Relaxed crystal structures

Si2BP (Pmm2), relaxed in r2SCAN:
{"group": "Pmm2", "cell": {"a": 3.506, "b": 3.505, "c": 5.063}, "sites": [["B", "1a", 0, 0, 0], ["P", "1c", 0.5, 0, 0.215], ["Si", "1d", 0.5, 0.5, 0.4973], ["Si", "1b", 0, 0.5, 0.7874]]}
